Relaxed surfaces of Mg5SeS4 (I4/mmm)

Miller indices refer to the conventional cell with roughly a = 3.7 Å, c = 26.4 Å. A slab's termination, or an adsorbate's site, needn't be the most stable one. Unless it was free, the lattice is the bulk crystal's, which may come from another functional.

A (001) slab (5 Mg, 4 S and 1 Se atoms), relaxed in r2SCAN with the first 2 atoms held:
10
Lattice="3.722 0 0 0 3.722 0 0 0 24.7817" pbc="T T F"
S 0 0 12.338
Mg 1.861 1.861 12.359
S 0 0 7.106
Mg 1.861 1.861 7.295
Mg 0 0 9.713
S 1.861 1.861 9.785
S 1.861 1.861 14.917
Mg 0 0 14.96
Mg 1.861 1.861 17.429
Se 0 0 17.728

A (110) slab (20 Mg, 16 S and 4 Se atoms), relaxed in r2SCAN:
40
Lattice="5.2637 0 0 -2.6318 13.1371 0 0 0 22.2155" pbc="T T F"
Se 2.632 0 6.87
S 0 2.689 7.134
S 2.632 5.289 7.143
S 0 7.848 7.143
S 2.632 10.448 7.134
Mg 0 0 7.198
Mg 2.632 2.729 7.319
Mg 0 5.261 7.339
Mg 2.632 7.876 7.339
Mg 0 10.408 7.319
Mg 2.632 0 9.639
Mg 0 2.699 9.734
Mg 2.632 5.26 9.744
Mg 0 7.877 9.744
Mg 2.632 10.439 9.734
Se 0 0 9.808
S 2.632 2.647 9.822
S 0 5.272 9.849
S 2.632 7.865 9.849
S 0 10.49 9.822
Se 2.632 0 12.408
S 0 2.647 12.394
S 2.632 5.272 12.366
S 0 7.865 12.366
S 2.632 10.49 12.394
Mg 2.632 2.699 12.482
Mg 0 5.26 12.472
Mg 2.632 7.877 12.472
Mg 0 10.439 12.482
Mg 0 0 12.576
Mg 0 2.729 14.897
Mg 2.632 5.261 14.877
Mg 0 7.876 14.877
Mg 2.632 10.408 14.897
Mg 2.632 0 15.018
S 2.632 2.689 15.082
S 0 5.289 15.072
S 2.632 7.848 15.072
S 0 10.448 15.082
Se 0 0 15.345

A (112) slab (40 Mg, 32 S and 8 Se atoms), relaxed in r2SCAN:
80
Lattice="5.2637 0 0 0 26.7963 0 0 0 24.6422" pbc="T T F"
Se 2.632 0.299 6.767
Mg 0 0.501 7.161
S 0 16.282 7.56
S 0 2.861 7.676
Mg 2.632 2.744 7.818
Mg 2.632 16.388 7.852
S 2.632 5.274 8.187
S 2.632 18.771 8.234
Mg 0 5.259 8.4
Mg 0 18.63 8.379
S 0 7.749 8.727
S 0 21.154 8.773
Mg 2.632 7.708 8.924
Mg 2.632 21.17 8.954
S 2.632 10.215 9.26
S 2.632 23.632 9.257
Mg 2.632 26.232 9.326
Mg 0 10.162 9.423
Se 0 12.808 9.468
Mg 0 23.545 9.492
Se 0 26.228 9.539
Mg 2.632 12.72 9.837
Mg 0 15.505 9.989
S 2.632 15.408 10.117
S 2.632 2.09 10.24
Mg 0 2.171 10.202
Mg 2.632 4.657 10.714
Mg 2.632 18.079 10.738
S 0 4.668 10.829
S 0 18.041 10.818
Mg 0 7.22 11.281
Mg 0 20.616 11.31
S 2.632 7.185 11.372
S 2.632 20.62 11.412
Mg 2.632 9.711 11.819
Mg 2.632 23.154 11.816
S 0 9.763 11.912
S 0 23.179 11.972
Mg 0 12.382 12.176
Se 2.632 25.791 12.222
Se 2.632 12.336 12.42
Mg 0 25.745 12.467
S 0 1.568 12.73
S 0 14.947 12.67
Mg 2.632 1.62 12.823
Mg 2.632 14.972 12.826
S 2.632 17.507 13.23
S 2.632 4.145 13.271
Mg 0 17.511 13.332
Mg 0 4.11 13.361
S 0 6.663 13.813
S 0 20.086 13.825
Mg 2.632 6.674 13.928
Mg 2.632 20.047 13.904
Mg 0 9.159 14.44
S 2.632 9.24 14.402
S 2.632 22.718 14.525
Mg 0 22.621 14.653
Mg 2.632 25.407 14.805
Se 0 11.899 15.103
Mg 0 1.168 15.22
Mg 0 14.581 15.151
Se 0 25.319 15.174
Mg 2.632 11.895 15.316
S 2.632 1.115 15.382
S 2.632 14.495 15.385
Mg 2.632 3.622 15.718
Mg 2.632 16.957 15.689
S 0 3.581 15.915
S 0 16.973 15.869
Mg 0 6.071 16.242
Mg 0 19.496 16.263
S 2.632 19.355 16.408
S 2.632 6.056 16.456
Mg 2.632 8.586 16.824
Mg 2.632 21.739 16.79
S 0 8.47 16.966
S 0 21.844 17.083
Mg 0 10.829 17.481
Se 2.632 11.031 17.875

A (114) slab (25 Mg, 20 S and 5 Se atoms), relaxed in r2SCAN with the first 22 atoms held:
50
Lattice="5.2637 0 0 2.6318 14.1524 0 0 0 27.9831" pbc="T T F"
Mg 2.632 3.906 11.56
S 5.264 3.926 11.568
Mg 2.632 12.195 12.046
Se 5.264 12.195 12.046
S 2.632 6.311 12.524
Mg 5.264 6.331 12.532
S 5.264 0.526 13.041
Mg 2.632 0.568 13.058
Mg 2.632 8.69 13.477
S 5.264 8.732 13.494
S 2.632 2.947 14.011
Mg 5.264 2.928 14.003
Se 2.632 11.216 14.489
Mg 5.264 11.216 14.489
S 5.264 5.332 14.967
Mg 2.632 5.352 14.975
Mg 2.632 13.742 15.501
S 5.264 13.699 15.484
Mg 5.264 7.711 15.92
S 2.632 7.754 15.937
Mg 2.632 1.949 16.446
S 5.264 1.968 16.454
Se 2.632 0.309 6.95
Mg 5.264 0.442 7.35
S 5.264 2.708 8.189
Mg 2.632 2.612 8.302
S 2.632 4.987 9.124
Mg 5.264 4.955 9.301
Se 2.632 13.155 9.486
Mg 5.264 13.517 9.455
S 5.264 7.344 10.057
Mg 2.632 7.295 10.236
S 2.632 1.546 10.643
Mg 5.264 1.541 10.575
S 2.632 9.689 11.073
Mg 5.264 9.585 11.189
Mg 2.632 10.372 16.914
Se 5.264 10.228 17.115
S 2.632 4.304 17.314
Mg 5.264 4.344 17.417
Mg 5.264 12.823 17.809
S 2.632 12.724 17.951
Mg 2.632 6.555 18.344
S 5.264 6.734 18.32
Mg 5.264 0.971 18.74
S 2.632 0.955 18.912
Mg 2.632 3.4 19.689
S 5.264 3.238 19.854
Mg 5.264 5.585 20.454
S 2.632 5.714 20.722
